Relaxed structures: Fd-3m Gd2Ti2O7(110) on I-42d CuBSe2(110)

1 cell of Gd2Ti2O7(110) on 2 of CuBSe2(110), with [1-10] along [1-10]; the film is strained by +4.1% and −4.8% in the plane and +0.3% along its normal. The learned potential PET-MAD placed the film on the substrate, for up to three pairs of terminations. DFT then relaxed up to 6 Å on each side of the interface, with the rest of the substrate held and the rest of the film rigid, and the same atoms of each slab alone.

The interface (20 B, 20 Cu, 24 Gd, 84 O, 40 Se and 24 Ti atoms), relaxed in r2SCAN+rVV10:
212
Lattice="4.5623 5.8993 0 -7.6281 5.8993 0 0 0 56" pbc="T T F"
Se -0.866 0.95 7.465
Se -2.399 6.85 7.465
Se 1.321 3.395 8.12
Se -0.212 9.294 8.12
Cu -4.202 5.713 8.396
Cu 1.894 5.713 8.396
B -0.532 2.562 8.465
B -2.066 8.461 8.465
Cu -0.129 0.221 9.63
Cu -1.662 6.121 9.63
Se -1.758 3.617 9.661
Se -3.291 9.516 9.661
B -3.735 2.938 9.84
B -5.268 8.837 9.84
Se -5.447 6.767 10.048
Se 0.648 6.767 10.048
Se -4.629 3.819 11.54
Se 1.467 3.819 11.54
Cu -0.732 2.962 11.722
B -4.588 5.894 11.719
B 1.508 5.894 11.719
Cu -2.265 8.861 11.722
Se -2.596 6.506 11.854
Se 3.499 6.506 11.854
Se -5.639 6.501 13.399
Se 0.456 6.501 13.399
B 0 0 13.571
Cu -3.814 2.95 13.571
Cu 2.281 2.95 13.571
B -1.533 5.899 13.571
Se -1.615 3.823 13.743
Se -3.148 9.722 13.743
Se -0.848 0.874 15.263
Se -2.381 6.773 15.263
B -0.766 2.95 15.435
Cu -4.58 5.899 15.435
Cu 1.515 5.899 15.435
B -2.299 8.849 15.435
Se 1.222 3.551 15.607
Se -0.311 9.45 15.607
Se -1.825 3.551 17.127
Se -3.358 9.45 17.127
Cu 0 0 17.299
B -3.814 2.95 17.299
B 2.281 2.95 17.299
Cu -1.533 5.899 17.299
Se -5.429 6.773 17.471
Se 0.666 6.773 17.471
Se -4.662 3.823 18.992
Se 1.433 3.823 18.992
Cu -0.766 2.95 19.164
B -4.58 5.899 19.164
B 1.515 5.899 19.164
Cu -2.299 8.849 19.164
Se -2.592 6.501 19.336
Se 3.504 6.501 19.336
Se -5.631 6.492 20.866
Se 0.438 6.505 20.893
Cu -5.274 8.825 20.937
B -1.545 5.87 21.041
B -3.066 11.784 20.991
Cu 0.677 8.875 21.144
Se -1.645 3.797 21.211
Se -3.121 9.718 21.158
Se -0.902 0.853 22.643
B -0.678 2.897 22.847
Se -2.334 6.77 22.755
B -2.172 8.902 22.806
Se 1.286 3.579 22.935
Cu -4.675 6.024 23.055
Cu 1.367 6.02 23.083
Se -0.305 9.514 23.233
B -5.171 8.404 24.113
Cu -2.79 11.582 24.313
Se -3.387 9.304 24.491
Cu -1.101 5.948 24.605
Se -1.325 3.489 24.686
Se -5.543 6.823 25.147
B -3.055 2.759 25.43
Se 1.097 6.703 25.359
O -3.576 3.485 26.445
O -1.838 5.922 26.534
Gd -1.575 8.726 26.794
Ti -3.59 5.718 26.946
O -5.512 4.969 27.301
O -3.622 7.548 27.303
Gd -0.604 5.524 28.467
O -0.531 7.823 28.507
Gd -2.878 2.546 28.633
O -0.867 3.364 28.584
O -3.146 5.122 28.647
O 1.695 6.093 28.645
O -2.828 9.621 28.572
Ti -6.493 5.471 28.813
O -5.964 7.341 28.785
Ti -4.326 8.348 28.865
O 4.312 6.008 30.033
O 2.461 3.613 30.062
O -5.524 4.934 30.223
Ti 2.392 5.59 30.244
O -3.537 7.506 30.231
Gd 0.222 2.564 30.26
Ti -3.504 5.426 30.539
Gd -1.281 8.399 30.484
O -3.555 3.56 30.72
O -1.709 5.929 30.695
O 0.606 5.032 30.799
O 2.447 7.452 30.77
O 1.152 1.821 32.184
O -1.136 3.583 32.25
O 3.066 5.06 32.244
Gd -6.782 5.526 32.227
Ti -0.489 5.553 32.234
O -4.187 5.955 32.215
O -0.044 7.439 32.214
O -2.324 9.222 32.234
Ti -2.725 2.587 32.255
Gd -4.427 8.556 32.263
O -3.593 3.572 33.693
O 0.604 5.045 33.693
O -1.735 5.964 33.694
O 2.462 7.44 33.696
Gd 0.2 2.554 34.021
Ti -3.612 5.505 34.019
Ti 2.48 5.506 34.022
Gd -1.331 8.453 34.02
O 2.502 3.572 34.349
O -5.491 5.047 34.348
O -3.632 7.439 34.347
O 4.358 5.962 34.35
Gd -2.848 2.556 35.819
O -0.776 3.311 35.818
O -3.006 5.044 35.818
Ti -6.659 5.504 35.817
Gd -0.567 5.504 35.819
O 1.871 5.966 35.818
O -6.133 7.45 35.817
O -0.354 7.698 35.818
Ti -4.379 8.454 35.818
O -2.625 9.457 35.819
O 2.502 3.572 37.287
O -5.491 5.045 37.287
O 4.361 5.964 37.288
O -3.634 7.44 37.29
Gd 0.202 2.554 37.614
Ti -3.615 5.506 37.616
Ti 2.483 5.505 37.613
Gd -1.333 8.453 37.615
O -3.593 3.572 37.943
O 0.604 5.047 37.942
O -1.737 5.962 37.944
O 2.463 7.439 37.942
O 1.179 1.799 39.413
Ti -2.846 2.555 39.412
O -1.092 3.558 39.413
O 3.09 5.044 39.412
Gd -6.663 5.504 39.413
Ti -0.563 5.504 39.412
O -4.224 5.966 39.412
O -0.038 7.45 39.411
Gd -4.381 8.456 39.413
O -2.309 9.211 39.412
O -3.593 3.572 40.881
O 0.604 5.045 40.881
O -1.735 5.964 40.882
O 2.462 7.44 40.885
Gd 0.2 2.554 41.209
Ti -3.612 5.505 41.207
Ti 2.48 5.506 41.21
Gd -1.331 8.453 41.209
O 2.502 3.572 41.538
O -5.491 5.047 41.536
O 4.358 5.962 41.539
O -3.632 7.439 41.536
O -0.805 3.352 42.949
Gd -2.897 2.689 42.964
O -3.019 5.055 42.996
Gd -0.71 5.548 42.961
Ti -6.579 5.594 42.976
O 1.855 6.005 42.97
O -6.182 7.456 42.985
O -0.378 7.733 43.032
Ti -4.227 8.496 42.98
O -2.637 9.456 42.983
O 2.489 3.58 44.444
O 4.344 5.928 44.435
O -3.75 7.412 44.442
O -5.514 5.04 44.467
Ti 2.547 5.455 44.588
Gd 0.238 2.573 44.684
O -2.002 1.612 44.974
O 0.55 5.003 44.966
Gd -1.24 8.515 44.966
Ti -3.736 5.58 45.063
O -3.615 3.638 45.245
O -1.825 6.084 45.278
Ti -2.717 2.391 46.434
Ti -0.399 5.57 46.4
O 0.154 7.387 46.432
O -1.189 3.694 46.549
O 2.957 5.138 46.462
Gd -4.431 8.463 46.546
O -2.433 9.264 46.541
O 0.989 1.896 46.589
Gd -6.78 5.513 46.587
O -4.431 6.109 46.659
O -2.071 1.663 48.023
O 0.394 5.167 48.054
Gd 0.051 2.935 48.189
Ti 2.61 5.386 48.203
O 2.334 3.526 48.475
O 4.322 5.739 48.58

The strained slab of Fd-3m Gd2Ti2O7(110) alone (24 Gd, 84 O and 24 Ti atoms), relaxed in r2SCAN+rVV10:
132
Lattice="4.5623 5.8993 0 -7.6281 5.8993 0 0 0 35.84" pbc="T T F"
O -1.798 5.797 6.882
O -3.753 3.551 6.966
Gd -1.536 8.814 7.232
Ti -3.5 5.388 7.28
O -5.691 5.158 7.461
O -3.67 7.53 7.489
O -0.555 7.806 8.839
Gd -2.902 2.577 8.912
O -0.869 3.339 8.877
Gd -0.681 5.509 8.87
O 1.664 6.098 8.87
O -2.761 9.586 8.912
O -3.111 5.094 9.021
Ti -6.505 5.548 9.097
O -5.979 7.373 9.09
Ti -4.289 8.284 9.064
O 2.479 3.623 10.288
O 4.278 6.021 10.278
O -5.524 4.981 10.504
Ti 2.361 5.568 10.473
O -3.554 7.475 10.498
Gd 0.246 2.605 10.556
Gd -1.289 8.426 10.805
Ti -3.541 5.437 10.902
O -3.596 3.559 11.054
O 0.582 5.025 11.065
O -1.738 5.934 11.053
O 2.397 7.418 11.075
O 1.142 1.819 12.479
Ti -2.723 2.566 12.544
O -1.136 3.569 12.542
O 3.052 5.048 12.532
Gd -6.823 5.532 12.524
Ti -0.496 5.556 12.549
O -4.221 5.975 12.535
O -0.058 7.428 12.529
Gd -4.441 8.569 12.534
O -2.337 9.226 12.542
O -3.6 3.561 13.996
O 0.597 5.035 13.997
O -1.742 5.953 13.998
O 2.455 7.43 14
Gd 0.193 2.543 14.325
Ti -3.619 5.494 14.322
Ti 2.473 5.496 14.326
Gd -1.338 8.443 14.324
O 2.495 3.562 14.653
O -5.498 5.036 14.652
O 4.351 5.952 14.654
O -3.639 7.429 14.651
Gd -2.855 2.546 16.123
O -0.783 3.301 16.122
O -3.012 5.033 16.122
Ti -6.666 5.494 16.121
Gd -0.574 5.493 16.122
O 1.864 5.956 16.122
O -6.14 7.439 16.12
O -0.361 7.688 16.122
Ti -4.386 8.444 16.121
O -2.632 9.447 16.122
O 2.495 3.561 17.59
O -5.498 5.035 17.591
O 4.354 5.953 17.592
O -3.641 7.429 17.594
Gd 0.195 2.544 17.918
Ti -3.622 5.495 17.92
Ti 2.476 5.494 17.917
Gd -1.34 8.443 17.919
O -3.6 3.562 18.247
O 0.597 5.036 18.246
O -1.744 5.952 18.248
O 2.456 7.429 18.245
O 1.172 1.789 19.716
Ti -2.853 2.545 19.716
O -1.099 3.548 19.717
O 3.083 5.033 19.716
Gd -6.67 5.493 19.716
Ti -0.57 5.494 19.715
O -4.231 5.956 19.716
O -0.045 7.439 19.715
Gd -4.388 8.445 19.717
O -2.316 9.2 19.716
O -3.6 3.561 21.185
O 0.597 5.035 21.185
O -1.742 5.953 21.186
O 2.455 7.43 21.188
Gd 0.193 2.543 21.513
Ti -3.619 5.494 21.511
Ti 2.473 5.496 21.514
Gd -1.338 8.443 21.512
O 2.495 3.562 21.841
O -5.498 5.036 21.84
O 4.351 5.952 21.842
O -3.639 7.429 21.84
Gd -2.904 2.678 23.268
O -0.812 3.342 23.252
O -3.026 5.044 23.299
Gd -0.717 5.538 23.265
Ti -6.586 5.584 23.279
O 1.848 5.994 23.274
O -6.189 7.445 23.289
O -0.385 7.722 23.336
Ti -4.234 8.486 23.284
O -2.644 9.446 23.286
O 2.482 3.57 24.747
O 4.337 5.917 24.739
O -3.757 7.402 24.745
O -5.521 5.03 24.771
Ti 2.54 5.445 24.891
Gd 0.231 2.563 24.988
O -2.009 1.602 25.277
O 0.543 4.992 25.27
Gd -1.247 8.505 25.27
Ti -3.744 5.569 25.367
O -3.622 3.628 25.549
O -1.832 6.073 25.582
Ti -2.724 2.381 26.738
Ti -0.406 5.56 26.704
O 0.147 7.376 26.736
O 2.95 5.128 26.766
Gd -4.438 8.453 26.849
O -2.44 9.254 26.845
O 0.982 1.886 26.893
O -1.196 3.684 26.853
Gd -6.787 5.502 26.89
O -4.438 6.098 26.963
O -2.078 1.652 28.327
O 0.387 5.156 28.358
Gd 0.044 2.925 28.493
Ti 2.603 5.376 28.507
O 2.328 3.516 28.779
O 4.315 5.728 28.883
